Relaxed structures: HfTa2Te6

Sheets with different numbers of layers were taken from layered HfTa2Te6, stacked as in the bulk. Each sheet stands free in vacuum, and its atoms and in-plane lattice relaxed.

HfTa2Te6 (C2/m), relaxed in rVV10 (our DFT code):
{"group": "C2/m", "cell": {"a": 15.151, "b": 3.809, "c": 9.612, "beta": 109.94}, "sites": [["Hf", "2a", 0, 0, 0], ["Ta", "4i", 0.1799, 0.5, 0.3583], ["Te", "4i", 0.0309, 0, 0.3156], ["Te", "4i", 0.1484, 0.5, 0.037], ["Te", "4i", 0.1838, 0.5, 0.6505]]}

HfTa2Te6 (C2/m), relaxed in optPBE-vdW (VASP):
{"group": "C2/m", "cell": {"a": 15.403, "b": 3.801, "c": 9.707, "beta": 111.39}, "sites": [["Hf", "2a", 0, 0, 0], ["Ta", "4i", 0.1781, 0.5, 0.3552], ["Te", "4i", 0.0319, 0, 0.3131], ["Te", "4i", 0.1463, 0.5, 0.038], ["Te", "4i", 0.1869, 0.5, 0.6467]]}

A sheet of HfTa2Te6 (C2/m), 1 layer, relaxed in r2SCAN+D3(BJ) (our DFT code):
9
Lattice="10.0261 -0.0093 0 -0.7046 3.7014 0 0 0 16.8676" pbc="T T F"
Te 4.266 0.812 6.57
Te 0.807 2.071 6.66
Te 7.076 3.265 6.702
Hf 0 0 8.434
Ta 6.265 1.192 8.437
Ta 3.057 2.5 8.43
Te 2.246 0.427 10.166
Te 8.514 1.621 10.208
Te 5.055 2.88 10.298

A sheet of HfTa2Te6 (C2/m), 1 layer, relaxed in rVV10 (our DFT code):
9
Lattice="10.135 -0.0052 0 -0.7106 3.7334 0 0 0 16.8676" pbc="T T F"
Te 4.305 0.819 6.514
Te 0.821 2.091 6.632
Te 7.148 3.295 6.679
Hf 0 0 8.434
Ta 6.305 1.2 8.438
Ta 3.12 2.528 8.429
Te 2.276 0.433 10.188
Te 8.603 1.638 10.235
Te 5.119 2.909 10.353

A sheet of HfTa2Te6 (C2/m), 1 layer, relaxed in optPBE-vdW (VASP):
9
Lattice="10.1037 -0.0063 0 -0.7088 3.724 0 0 0 16.8676" pbc="T T F"
Te 4.299 0.818 6.535
Te 0.813 2.084 6.636
Te 7.131 3.287 6.681
Hf 0 0 8.434
Ta 6.307 1.2 8.439
Ta 3.088 2.517 8.428
Te 2.263 0.431 10.187
Te 8.582 1.634 10.232
Te 5.095 2.899 10.333

A sheet of HfTa2Te6 (C2/m), 2 layers, relaxed in r2SCAN+D3(BJ) (our DFT code):
18
Lattice="10.0199 -0.0091 0 -0.704 3.6987 0 0 0 23.7078" pbc="T T F"
Te 4.258 0.811 6.582
Te 0.819 2.072 6.66
Te 7.043 3.257 6.715
Hf 9.303 3.687 8.416
Ta 6.232 1.186 8.472
Ta 3.071 2.501 8.46
Te 2.227 0.424 10.165
Te 8.51 1.62 10.188
Te 5.043 2.876 10.335
Te 0.772 2.063 13.373
Te 4.292 0.817 13.543
Te 7.324 3.311 13.519
Ta 0.287 0.055 15.236
Ta 2.744 2.439 15.248
Hf 6.531 1.243 15.292
Te 8.791 1.673 16.993
Te 4.996 2.867 17.048
Te 2.261 0.43 17.126

A sheet of HfTa2Te6 (C2/m), 2 layers, relaxed in rVV10 (our DFT code):
18
Lattice="10.1507 -0.0034 0 -0.7111 3.7357 0 0 0 23.7078" pbc="T T F"
Te 4.316 0.821 6.512
Te 0.845 2.096 6.613
Te 7.131 3.293 6.673
Ta 3.147 2.535 8.444
Hf 9.424 3.729 8.386
Ta 6.293 1.198 8.461
Te 2.26 0.43 10.164
Te 8.624 1.642 10.193
Te 5.119 2.91 10.377
Te 0.775 2.083 13.331
Te 4.344 0.827 13.544
Te 7.42 3.348 13.514
Ta 0.312 0.059 15.247
Hf 6.62 1.26 15.322
Ta 2.747 2.458 15.264
Te 8.914 1.697 17.035
Te 5.048 2.896 17.095
Te 2.289 0.436 17.196

A sheet of HfTa2Te6 (C2/m), 2 layers, relaxed in optPBE-vdW (VASP):
18
Lattice="10.1122 -0.0068 0 -0.7096 3.7281 0 0 0 23.7078" pbc="T T F"
Te 4.298 0.818 6.46
Te 0.823 2.088 6.547
Te 7.111 3.285 6.602
Hf 9.387 3.718 8.327
Ta 6.29 1.197 8.382
Ta 3.101 2.522 8.367
Te 2.246 0.427 10.097
Te 8.59 1.635 10.127
Te 5.089 2.9 10.276
Te 0.78 2.08 13.432
Te 4.333 0.825 13.611
Te 7.392 3.339 13.581
Ta 0.29 0.055 15.326
Ta 2.768 2.459 15.341
Hf 6.595 1.255 15.381
Te 8.871 1.689 17.106
Te 2.281 0.434 17.248
Te 5.046 2.892 17.16
